Relaxed structures: R-3m B(11-20) on P4mm BaTiO3(110)

2 cells of B(11-20) on 3 of BaTiO3(110), with [2-201] along [1-11]; the film is strained by −0.5% and −3.2% in the plane and +0.3% along its normal. The learned potential PET-MAD placed the film on the substrate, for up to three pairs of terminations. DFT then relaxed up to 6 Å on each side of the interface, with the rest of the substrate held and the rest of the film rigid, and the same atoms of each slab alone.

The interface (B168Ba21O63Ti21), relaxed in r2SCAN+rVV10:
273
Lattice="4.0379 5.6231 0 -8.0758 5.6231 0 0 0 51.2" pbc="T T F"
O -6.103 7.019 6.756
O -2.065 7.019 6.756
O 1.973 7.019 6.756
Ba -4.04 5.618 7.777
Ba -0.002 5.618 7.777
Ba -4.04 11.241 7.777
O -4.111 2.929 7.939
O -0.074 2.929 7.939
O -4.111 8.552 7.939
Ti -1.979 2.592 8.02
Ti -6.017 8.215 8.02
Ti -1.979 8.215 8.02
O -6.12 4.353 9.263
O -2.082 4.353 9.263
O 1.956 4.353 9.263
O -2.053 1.456 9.427
O -6.091 7.079 9.427
O -2.053 7.079 9.427
Ti -5.972 5.542 10.733
Ti -1.935 5.542 10.733
Ti 2.103 5.542 10.733
O -4.129 5.612 10.731
O -0.091 5.612 10.731
O 3.947 5.612 10.731
Ba 0.016 2.79 10.776
Ba -4.022 8.413 10.776
Ba 0.016 8.413 10.776
O -2.063 4.217 12.159
O 1.974 4.217 12.159
O -6.101 7.029 12.159
O -2.063 7.029 12.159
O 1.974 7.029 12.159
O -2.063 9.841 12.159
Ti -1.951 2.812 13.564
O -0.085 2.812 13.564
Ba -8.063 5.623 13.564
Ba -4.025 5.623 13.564
Ba 0.013 5.623 13.564
Ti -5.989 8.435 13.564
O -4.123 8.435 13.564
Ti -1.951 8.435 13.564
O -0.085 8.435 13.564
O -2.063 4.217 14.97
O 1.974 4.217 14.97
O -6.101 7.029 14.97
O -2.063 7.029 14.97
O 1.974 7.029 14.97
O -2.063 9.841 14.97
Ba -4.025 2.812 16.376
Ba 0.013 2.812 16.376
Ti -5.989 5.623 16.376
O -4.123 5.623 16.376
Ti -1.951 5.623 16.376
O -0.085 5.623 16.376
Ti 2.087 5.623 16.376
O 3.953 5.623 16.376
Ba -4.025 8.435 16.376
O -2.063 4.217 17.782
O 1.974 4.217 17.782
O -6.101 7.029 17.782
O -2.063 7.029 17.782
O 1.974 7.029 17.782
O -2.063 9.841 17.782
Ti -1.951 2.812 19.187
O -0.085 2.812 19.187
Ba -8.063 5.623 19.187
Ba -4.025 5.623 19.187
Ba 0.013 5.623 19.187
Ti -5.989 8.435 19.187
O -4.123 8.435 19.187
Ti -1.951 8.435 19.187
O -0.085 8.435 19.187
O -6.078 4.24 20.608
O 1.951 4.241 20.607
O -2.062 4.252 20.638
O -6.095 7.061 20.574
O 1.963 7.053 20.559
O -2.075 7.088 20.656
Ba -0.003 2.814 21.924
Ti -5.945 5.559 22.004
Ti -1.96 5.565 22.002
Ti 2.067 5.639 21.974
O 3.93 5.618 21.977
O -4.092 5.693 22.033
O -0.11 5.671 22.025
Ba -3.976 8.436 22.05
Ba -0.027 8.429 21.999
O -2.081 1.479 23.282
O -6.137 7.076 23.319
O -6.049 4.338 23.442
O 1.922 4.302 23.449
O -2.085 4.373 23.441
O -2.045 7.129 23.826
Ti 1.918 2.717 24.607
O -3.973 3.046 24.589
Ti -1.941 2.785 24.714
O -0.15 3.081 24.666
Ba -4.058 11.084 24.691
Ba -0.017 5.626 24.95
Ba -3.984 5.751 24.973
O -4.422 8.474 25.012
Ti -1.596 8.453 25.115
O 2.156 6.802 25.826
O -6.734 7.218 25.985
O -0.94 7.521 26.63
B -2.647 3.533 26.993
B -6.08 4.541 26.993
B -2.16 1.761 27.086
B -6.676 6.517 27.148
B 0.194 7.767 27.516
B -3.446 10.62 27.747
B -1.297 3.132 27.773
B -5.309 5.904 27.836
B -3.712 3.656 28.435
B -1.127 1.637 28.509
B 1.24 6.489 28.541
B 0.319 0.827 28.552
B -5.159 4.438 28.557
B -2.091 4.428 28.566
B -2.748 9.272 28.595
B -6.092 7.228 28.69
B 0.268 7.775 29.302
B -1.102 3.138 29.412
B -3.721 10.559 29.397
B 1.925 3.165 29.5
B 1.3 4.935 29.46
B -5.155 5.911 29.472
B -2.114 5.965 29.474
B -2.736 7.729 29.473
B -2.161 1.808 29.942
B -2.749 3.47 29.952
B -6.16 4.594 30.047
B 0.316 3.564 30.099
B 2.913 4.534 30.075
B -6.767 6.26 30.051
B -3.717 6.365 30.098
B -1.124 7.345 30.068
B 1.307 2.411 30.992
B 0.303 5.048 30.966
B -2.726 5.205 30.979
B 1.916 5.709 30.962
B -1.11 5.868 30.964
B -3.738 7.853 30.97
B -2.119 8.502 30.974
B -5.146 8.682 30.977
B 0.292 3.567 31.846
B 2.937 4.553 31.831
B -3.743 6.371 31.844
B -1.096 7.356 31.83
B -2.121 1.816 31.976
B -2.732 3.483 31.978
B -6.157 4.625 31.997
B -6.768 6.291 31.993
B 1.917 3.218 32.425
B 1.312 4.891 32.424
B -2.121 6.03 32.425
B -2.726 7.703 32.424
B -1.105 3.145 32.568
B -5.143 5.957 32.568
B 0.297 7.774 32.567
B -3.741 10.586 32.567
B 0.296 0.828 33.431
B -1.105 1.659 33.431
B -3.742 3.64 33.431
B -2.12 4.31 33.431
B -5.143 4.471 33.431
B 1.31 6.614 33.431
B -6.158 7.121 33.431
B -2.728 9.425 33.431
B -1.105 3.146 34.297
B -5.143 5.958 34.297
B 0.296 7.775 34.296
B -3.741 10.586 34.296
B 1.918 3.217 34.438
B 1.312 4.89 34.439
B -2.12 6.029 34.438
B -2.726 7.701 34.439
B -2.121 1.813 34.88
B -2.726 3.485 34.879
B -6.159 4.624 34.88
B -6.764 6.297 34.879
B 0.297 3.557 35.022
B 2.933 4.551 35.023
B -3.741 6.368 35.022
B -1.105 7.363 35.023
B 1.31 2.396 35.886
B 0.296 5.046 35.886
B -2.728 5.208 35.886
B 1.918 5.715 35.886
B -1.106 5.876 35.886
B -3.742 7.857 35.886
B -2.12 8.527 35.886
B -5.143 8.688 35.886
B 0.296 3.558 36.751
B 2.933 4.552 36.752
B -3.741 6.369 36.751
B -1.105 7.364 36.752
B -2.12 1.812 36.893
B -2.726 3.484 36.894
B -6.158 4.623 36.893
B -6.764 6.295 36.894
B 1.917 3.218 37.335
B 1.312 4.891 37.334
B -2.121 6.03 37.335
B -2.726 7.703 37.334
B -1.105 3.145 37.478
B -5.143 5.957 37.478
B 0.297 7.774 37.477
B -3.741 10.586 37.477
B 0.296 0.828 38.341
B -1.105 1.659 38.341
B -3.742 3.64 38.341
B -2.12 4.31 38.341
B -5.143 4.471 38.341
B 1.31 6.614 38.341
B -6.158 7.121 38.341
B -2.728 9.425 38.341
B -1.105 3.146 39.207
B -5.143 5.958 39.207
B 0.296 7.775 39.206
B -3.741 10.586 39.206
B 1.918 3.217 39.348
B 1.312 4.89 39.349
B -2.12 6.029 39.348
B -2.726 7.701 39.349
B -2.121 1.813 39.79
B -2.726 3.485 39.789
B -6.159 4.624 39.79
B -6.764 6.297 39.789
B 0.292 3.569 39.924
B 2.938 4.536 39.923
B -3.745 6.381 39.924
B -1.1 7.348 39.923
B 1.296 2.405 40.785
B 0.312 5.054 40.786
B -2.742 5.216 40.785
B 1.931 5.698 40.787
B -1.123 5.863 40.784
B -3.726 7.866 40.786
B -2.107 8.51 40.787
B -5.161 8.674 40.784
B 0.331 3.588 41.662
B 2.897 4.513 41.663
B -3.707 6.399 41.662
B -1.141 7.325 41.663
B -2.112 1.808 41.751
B -2.736 3.479 41.754
B -6.15 4.619 41.751
B -6.774 6.29 41.754
B -1.109 3.172 42.306
B 1.919 3.16 42.29
B 1.308 4.94 42.291
B -5.146 5.983 42.306
B -2.119 5.971 42.29
B 0.297 7.741 42.305
B -2.73 7.752 42.291
B -3.741 10.552 42.305
B 0.283 0.834 43.18
B -1.091 1.642 43.181
B -3.755 3.646 43.18
B -5.129 4.453 43.181
B -2.125 4.452 43.158
B 1.313 6.458 43.152
B -6.163 7.264 43.158
B -2.725 9.27 43.152
B -1.246 3.153 43.981
B -5.284 5.964 43.981
B 0.429 7.758 43.979
B -3.609 10.57 43.979
B -2.118 1.87 44.518
B -2.736 3.415 44.527
B -6.156 4.682 44.518
B -6.774 6.227 44.527

The strained slab of R-3m B(11-20) alone (B168), relaxed in r2SCAN+rVV10:
168
Lattice="4.0379 5.6231 0 -8.0758 5.6231 0 0 0 30.72" pbc="T T F"
B -2.12 1.888 6.667
B -2.734 3.412 6.667
B -6.158 4.7 6.667
B -6.772 6.223 6.667
B -1.259 3.159 7.213
B -5.297 5.971 7.213
B 0.444 7.763 7.213
B -3.594 10.575 7.213
B 0.281 0.846 8.02
B -1.097 1.642 8.02
B -3.757 3.658 8.02
B -5.135 4.454 8.02
B -2.113 4.453 8.058
B 1.297 6.469 8.058
B -6.151 7.265 8.058
B -2.741 9.281 8.058
B -1.102 3.169 8.867
B 1.917 3.174 8.947
B 1.306 4.937 8.947
B -5.139 5.98 8.867
B -2.121 5.985 8.947
B -2.732 7.748 8.946
B 0.286 7.754 8.867
B -3.752 10.566 8.867
B -2.127 1.816 9.461
B -2.727 3.483 9.46
B -6.165 4.628 9.461
B -6.765 6.295 9.46
B 0.318 3.576 9.567
B 2.905 4.534 9.567
B -3.72 6.388 9.567
B -1.133 7.346 9.567
B 1.306 2.411 10.447
B 0.3 5.052 10.443
B -2.732 5.223 10.447
B 1.917 5.699 10.446
B -1.115 5.87 10.443
B -3.738 7.864 10.443
B -2.12 8.511 10.446
B -5.153 8.681 10.443
B 0.289 3.564 11.314
B 2.934 4.546 11.313
B -3.749 6.376 11.314
B -1.104 7.358 11.313
B -2.122 1.823 11.458
B -2.731 3.478 11.458
B -6.16 4.634 11.458
B -6.768 6.289 11.458
B 1.914 3.219 11.897
B 1.309 4.892 11.896
B -2.124 6.031 11.897
B -2.729 7.704 11.896
B -1.108 3.146 12.04
B -5.146 5.958 12.04
B 0.294 7.775 12.039
B -3.744 10.587 12.039
B 0.293 0.829 12.903
B -1.108 1.66 12.903
B -3.745 3.641 12.903
B -2.123 4.31 12.903
B -5.146 4.472 12.903
B 1.307 6.614 12.903
B -6.16 7.122 12.903
B -2.731 9.426 12.903
B -1.108 3.147 13.769
B -5.146 5.959 13.769
B 0.294 7.776 13.768
B -3.744 10.587 13.768
B 1.915 3.218 13.91
B 1.309 4.89 13.911
B -2.123 6.03 13.91
B -2.729 7.702 13.911
B -2.124 1.813 14.352
B -2.729 3.486 14.351
B -6.162 4.625 14.352
B -6.767 6.298 14.351
B 0.294 3.558 14.494
B 2.93 4.552 14.495
B -3.744 6.369 14.494
B -1.108 7.364 14.495
B 1.308 2.397 15.358
B 0.293 5.047 15.358
B -2.73 5.209 15.358
B 1.915 5.716 15.358
B -1.108 5.877 15.358
B -3.745 7.858 15.358
B -2.123 8.528 15.358
B -5.146 8.689 15.358
B 0.294 3.558 16.223
B 2.93 4.553 16.224
B -3.744 6.37 16.223
B -1.108 7.365 16.224
B -2.123 1.812 16.365
B -2.729 3.485 16.366
B -6.161 4.624 16.365
B -6.767 6.296 16.366
B 1.914 3.219 16.807
B 1.309 4.892 16.806
B -2.124 6.031 16.807
B -2.729 7.704 16.806
B 0.294 7.775 16.949
B -3.744 10.587 16.949
B -1.108 3.146 16.951
B -5.146 5.958 16.951
B 0.293 0.829 17.814
B -1.108 1.66 17.813
B -3.745 3.641 17.814
B -2.123 4.31 17.813
B -5.146 4.472 17.813
B 1.307 6.614 17.813
B -6.16 7.122 17.813
B -2.731 9.426 17.813
B -1.108 3.147 18.679
B -5.146 5.959 18.679
B 0.294 7.776 18.678
B -3.744 10.587 18.678
B 1.915 3.218 18.82
B 1.309 4.89 18.821
B -2.123 6.03 18.82
B -2.729 7.702 18.821
B -2.124 1.813 19.262
B -2.729 3.486 19.262
B -6.162 4.625 19.262
B -6.767 6.298 19.262
B 0.29 3.57 19.396
B 2.935 4.537 19.395
B -3.748 6.381 19.396
B -1.103 7.348 19.395
B 1.293 2.405 20.257
B 0.309 5.055 20.258
B -2.744 5.217 20.257
B 1.928 5.699 20.259
B -1.126 5.864 20.256
B -3.729 7.866 20.258
B -2.11 8.511 20.259
B -5.164 8.675 20.256
B 0.328 3.588 21.134
B 2.894 4.514 21.135
B -3.71 6.4 21.134
B -1.144 7.326 21.135
B -2.115 1.809 21.223
B -2.739 3.48 21.227
B -6.153 4.62 21.223
B -6.777 6.291 21.227
B -1.111 3.172 21.779
B 1.916 3.16 21.762
B 1.305 4.941 21.763
B -5.149 5.984 21.779
B -2.122 5.972 21.762
B 0.294 7.742 21.777
B -2.733 7.753 21.763
B -3.744 10.553 21.777
B -2.127 4.453 22.63
B 1.31 6.459 22.624
B -6.165 7.265 22.63
B -2.728 9.271 22.624
B 0.28 0.835 22.652
B -1.094 1.643 22.653
B -3.758 3.647 22.652
B -5.132 4.454 22.653
B -1.249 3.154 23.454
B -5.287 5.965 23.454
B 0.426 7.759 23.451
B -3.612 10.571 23.451
B -2.121 1.871 23.99
B -2.739 3.416 23.999
B -6.159 4.683 23.99
B -6.777 6.228 23.999
